Relaxed structures: P-3m1 MgBe2N2(10-11) on Fd-3m Ge(100)

4 cells of MgBe2N2(10-11) on 4 of Ge(100), with [1-210] along [001]; the film is strained by +0.0% and −3.7% in the plane and +1.0% along its normal. The learned potential PET-MAD placed the film on the substrate, for up to three pairs of terminations. DFT then relaxed up to 6 Å on each side of the interface, with the rest of the substrate held and the rest of the film rigid, and the same atoms of each slab alone.

The interface (56 Be, 64 Ge, 8 H, 28 Mg and 56 N atoms), relaxed in r2SCAN+rVV10:
212
Lattice="4.0008 4.0008 0 -8.0016 8.0016 0 0 0 53.76" pbc="T T F"
H -1.188 2.007 7.239
H 1.194 2.016 7.234
H -5.189 6.008 7.239
H -2.807 6.016 7.234
H -1.188 6.008 7.239
H 1.194 6.016 7.234
H -5.189 10.009 7.239
H -2.807 10.017 7.234
Ge 0.005 2.009 8.179
Ge -3.996 6.01 8.179
Ge 0.005 6.01 8.179
Ge -3.996 10.011 8.179
Ge 0.003 0.008 9.556
Ge -3.997 4.009 9.556
Ge 0.003 4.009 9.556
Ge -3.997 8.01 9.556
Ge -1.997 4.005 10.965
Ge 2.004 4.005 10.965
Ge -5.998 8.006 10.965
Ge -1.997 8.006 10.965
Ge -2 2.005 12.386
Ge 2.001 2.005 12.386
Ge -6 6.005 12.386
Ge -2 6.005 12.386
Ge 0 2 13.803
Ge -4.001 6.001 13.803
Ge 0 6.001 13.803
Ge -4.001 10.002 13.803
Ge 0 0 15.217
Ge -4.001 4.001 15.217
Ge 0 4.001 15.217
Ge -4.001 8.002 15.217
Ge -2 4.001 16.632
Ge 2 4.001 16.632
Ge -6.001 8.002 16.632
Ge -2 8.002 16.632
Ge -2 2 18.046
Ge 2 2 18.046
Ge -6.001 6.001 18.046
Ge -2 6.001 18.046
Ge 0 2 19.461
Ge -4.001 6.001 19.461
Ge 0 6.001 19.461
Ge -4.001 10.002 19.461
Ge 0 0 20.875
Ge -4.001 4.001 20.875
Ge 0 4.001 20.875
Ge -4.001 8.002 20.875
Ge -2 4.001 22.29
Ge 2 4.001 22.29
Ge -6.001 8.002 22.29
Ge -2 8.002 22.29
Ge -2 2 23.704
Ge 2 2 23.704
Ge -6.001 6.001 23.704
Ge -2 6.001 23.704
Ge 0.004 2.017 25.079
Ge -3.995 6.008 25.066
Ge -0.008 6.013 25.173
Ge -4.015 10.015 25.159
Ge -0.042 0.078 26.542
Ge -4.027 4.087 26.548
Ge -4.045 7.947 26.523
Ge -0.047 3.951 26.561
Ge 1.979 3.942 27.993
Ge -2.027 4.07 28.029
Ge -2.03 7.942 27.959
Ge -6.023 8.066 27.981
Ge 1.066 5.998 29.021
Ge -2.928 9.998 28.967
Ge -1.48 6.035 29.473
Ge -5.488 10 29.458
Be 0.029 3.671 31.88
Be 2.035 5.674 31.856
Be -4.978 6.686 31.866
Be -2.976 8.677 31.877
Mg 1.793 1.912 32.144
N -0.407 2.109 32.182
Mg 3.78 3.922 32.231
N 1.587 4.121 32.193
Mg -3.209 4.932 32.198
Mg -1.225 6.912 32.171
N -3.425 7.124 32.202
N -1.406 9.113 32.16
N -1.085 4.783 32.509
N 0.909 6.799 32.467
N -6.097 7.795 32.487
N -4.08 9.797 32.513
Be 0.431 5.277 33.047
Be -1.572 3.273 33.05
Be -4.577 8.279 33.058
Be -2.572 10.283 33.057
Be -0.164 1.875 33.947
Be -3.171 6.878 33.947
Be 1.83 3.873 33.952
Be -1.168 8.873 33.953
N 1.382 2.323 34.512
N 3.386 4.32 34.506
N -3.616 5.32 34.504
N -1.616 7.322 34.505
Mg -1.471 5.178 34.628
Mg 0.525 7.179 34.632
Mg -6.474 8.183 34.632
Mg -4.476 10.178 34.634
N -1.314 3.014 34.763
N 0.693 5.022 34.765
N -4.314 8.02 34.772
N -2.304 10.015 34.763
Be 0.259 3.45 35.305
Be 2.26 5.45 35.306
Be -4.741 6.452 35.307
Be -2.743 8.45 35.307
Be 1.612 2.09 36.247
Be 3.612 4.091 36.247
Be -3.389 5.091 36.247
Be -1.389 7.091 36.247
N -1.816 5.518 36.802
N 0.184 7.518 36.802
N -6.817 8.518 36.802
N -4.817 10.519 36.802
Mg -1.663 3.373 36.927
Mg 0.337 5.374 36.927
Mg -4.664 8.374 36.927
Mg -2.664 10.375 36.927
N 0.488 3.228 37.05
N 2.488 5.229 37.05
N -4.513 6.229 37.05
N -2.513 8.23 37.05
Be 0.059 1.654 37.605
Be 2.059 3.654 37.605
Be -2.942 6.655 37.605
Be -0.941 8.655 37.605
Be -1.58 5.282 38.541
Be 0.42 7.283 38.541
Be -6.581 8.283 38.541
Be -4.581 10.283 38.541
N -2.008 3.709 39.096
N -0.007 5.709 39.096
N -5.008 8.71 39.096
N -3.008 10.71 39.096
Mg 0.146 3.565 39.221
Mg 2.146 5.565 39.221
Mg -4.855 6.565 39.221
Mg -2.855 8.566 39.221
N 0.296 1.419 39.344
N 2.297 3.42 39.344
N -2.704 6.421 39.344
N -0.704 8.421 39.344
Be -3.133 4.846 39.899
Be -1.133 6.846 39.899
Be -6.134 9.847 39.899
Be -4.133 11.847 39.899
Be -1.772 3.473 40.835
Be 0.229 5.474 40.835
Be -4.772 8.474 40.835
Be -2.772 10.475 40.835
N -0.199 3.9 41.39
N 1.802 5.901 41.39
N -5.2 6.901 41.39
N -3.199 8.901 41.39
Mg -0.046 1.756 41.515
Mg 1.955 3.756 41.515
Mg -3.047 6.757 41.515
Mg -1.046 8.757 41.515
N -2.896 4.612 41.638
N -0.895 6.612 41.638
N -5.896 9.613 41.638
N -3.896 11.613 41.638
Be -1.324 5.037 42.193
Be 0.676 7.038 42.193
Be -6.325 8.038 42.193
Be -4.325 10.039 42.193
Be 0.033 3.674 43.118
Be 2.034 5.675 43.118
Be -4.968 6.675 43.118
Be -2.967 8.675 43.118
N -0.398 2.106 43.651
N 1.602 4.107 43.651
N -3.399 7.107 43.651
N -1.398 9.108 43.651
Mg 1.76 1.95 43.794
Mg 3.761 3.951 43.794
Mg -3.241 4.951 43.794
Mg -1.24 6.952 43.794
N -1.093 4.803 43.919
N 0.907 6.804 43.919
N -6.095 7.804 43.919
N -4.094 9.805 43.919
Be -1.535 3.243 44.477
Be 0.466 5.244 44.477
Be -4.535 8.244 44.477
Be -2.535 10.245 44.477
Be -0.135 1.842 45.362
Be 1.866 3.843 45.362
Be -3.135 6.843 45.362
Be -1.135 8.844 45.362
N 1.38 2.328 45.929
N 3.381 4.328 45.929
N -3.621 5.328 45.929
N -1.62 7.329 45.929
N -1.303 3.01 46.23
N 0.697 5.011 46.23
Mg -1.489 5.198 46.171
Mg 0.511 7.198 46.171
N -4.304 8.011 46.23
Mg -6.49 8.199 46.171
N -2.303 10.012 46.23
Mg -4.49 10.199 46.171
Be 0.26 3.448 46.54
Be 2.26 5.448 46.54
Be -4.742 6.449 46.54
Be -2.741 8.449 46.54

The strained slab of P-3m1 MgBe2N2(10-11) alone (56 Be, 28 Mg and 56 N atoms), relaxed in r2SCAN+rVV10:
140
Lattice="4.0008 4.0008 0 -8.0016 8.0016 0 0 0 28" pbc="T T F"
Be 0.001 3.712 6.659
Be 2.001 5.712 6.659
Be -5 6.712 6.659
Be -3 8.713 6.659
Mg 1.753 1.959 7.032
N -0.434 2.147 6.96
Mg 3.754 3.96 7.032
N 1.566 4.147 6.96
Mg -3.248 4.96 7.032
Mg -1.247 6.96 7.032
N -3.435 7.148 6.96
N -1.435 9.148 6.96
N -1.119 4.832 7.263
N 0.881 6.832 7.263
N -6.12 7.832 7.263
N -4.12 9.833 7.263
Be -1.603 3.316 7.835
Be 0.397 5.316 7.835
Be -4.604 8.317 7.835
Be -2.603 10.317 7.835
Be -0.2 1.912 8.734
Be 1.8 3.913 8.734
Be -3.201 6.913 8.734
Be -1.2 8.914 8.734
N 1.36 2.351 9.284
N 3.361 4.352 9.285
N -3.641 5.352 9.285
N -1.64 7.353 9.284
Mg -1.495 5.207 9.419
Mg 0.505 7.207 9.419
Mg -6.496 8.207 9.419
Mg -4.496 10.208 9.419
N -1.334 3.048 9.543
N 0.666 5.048 9.543
N -4.335 8.049 9.543
N -2.334 10.049 9.543
Be 0.234 3.481 10.093
Be 2.235 5.481 10.093
Be -4.767 6.482 10.093
Be -2.767 8.482 10.093
Be 1.589 2.119 11.027
Be 3.589 4.119 11.027
Be -3.412 5.12 11.027
Be -1.412 7.12 11.027
N -1.839 5.546 11.581
N 0.161 7.547 11.581
N -6.84 8.547 11.581
N -4.84 10.547 11.581
Mg -1.687 3.402 11.706
Mg 0.314 5.402 11.706
Mg -4.687 8.403 11.706
Mg -2.687 10.403 11.706
N 0.465 3.257 11.829
N 2.465 5.258 11.829
N -4.536 6.258 11.829
N -2.536 8.258 11.829
Be 0.036 1.683 12.384
Be 2.036 3.683 12.384
Be -2.965 6.684 12.384
Be -0.964 8.684 12.384
Be -1.603 5.311 13.321
Be 0.397 7.311 13.321
Be -6.604 8.312 13.321
Be -4.604 10.312 13.321
N -2.031 3.737 13.876
N -0.03 5.738 13.876
N -5.031 8.738 13.876
N -3.031 10.739 13.876
Mg 0.122 3.593 14
Mg 2.123 5.594 14
Mg -4.878 6.594 14
Mg -2.878 8.594 14
N 0.273 1.448 14.124
N 2.273 3.449 14.124
N -2.728 6.449 14.124
N -0.727 8.45 14.124
Be 1.845 1.874 14.678
Be 3.845 3.874 14.678
Be -3.156 4.875 14.678
Be -1.156 6.875 14.678
Be -1.795 3.502 15.615
Be 0.206 5.502 15.615
Be -4.795 8.503 15.615
Be -2.795 10.503 15.615
N -0.222 3.929 16.17
N 1.779 5.929 16.17
N -5.223 6.929 16.17
N -3.222 8.93 16.17
Mg -0.069 1.784 16.294
Mg 1.931 3.785 16.294
Mg -3.07 6.785 16.294
Mg -1.069 8.786 16.294
N -2.919 4.64 16.418
N -0.919 6.641 16.418
N -5.92 9.641 16.418
N -3.919 11.642 16.418
Be -1.347 5.066 16.973
Be 0.653 7.066 16.973
Be -6.348 8.067 16.973
Be -4.348 10.067 16.973
Be 0.01 3.703 17.897
Be 2.01 5.703 17.897
Be -4.991 6.704 17.897
Be -2.99 8.704 17.897
N -0.421 2.135 18.43
N 1.579 4.135 18.43
N -3.422 7.136 18.43
N -1.421 9.136 18.43
Mg 1.737 1.979 18.573
Mg 3.738 3.98 18.573
Mg -3.264 4.98 18.573
Mg -1.263 6.98 18.573
N -1.117 4.832 18.699
N 0.884 6.832 18.699
N -6.118 7.833 18.699
N -4.117 9.833 18.699
Be -1.558 3.272 19.256
Be 0.442 5.272 19.256
Be -4.559 8.273 19.256
Be -2.558 10.273 19.256
Be -0.158 1.871 20.142
Be 1.843 3.871 20.142
Be -3.158 6.872 20.142
Be -1.158 8.872 20.142
N 1.357 2.356 20.708
N 3.358 4.356 20.708
N -3.644 5.357 20.708
N -1.643 7.357 20.708
N -1.326 3.039 21.01
N 0.674 5.04 21.01
Mg -1.512 5.227 20.95
Mg 0.488 7.227 20.95
N -4.327 8.04 21.01
Mg -6.513 8.227 20.95
N -2.326 10.04 21.01
Mg -4.513 10.228 20.95
Be 0.236 3.477 21.319
Be 2.237 5.477 21.319
Be -4.765 6.477 21.319
Be -2.764 8.477 21.319
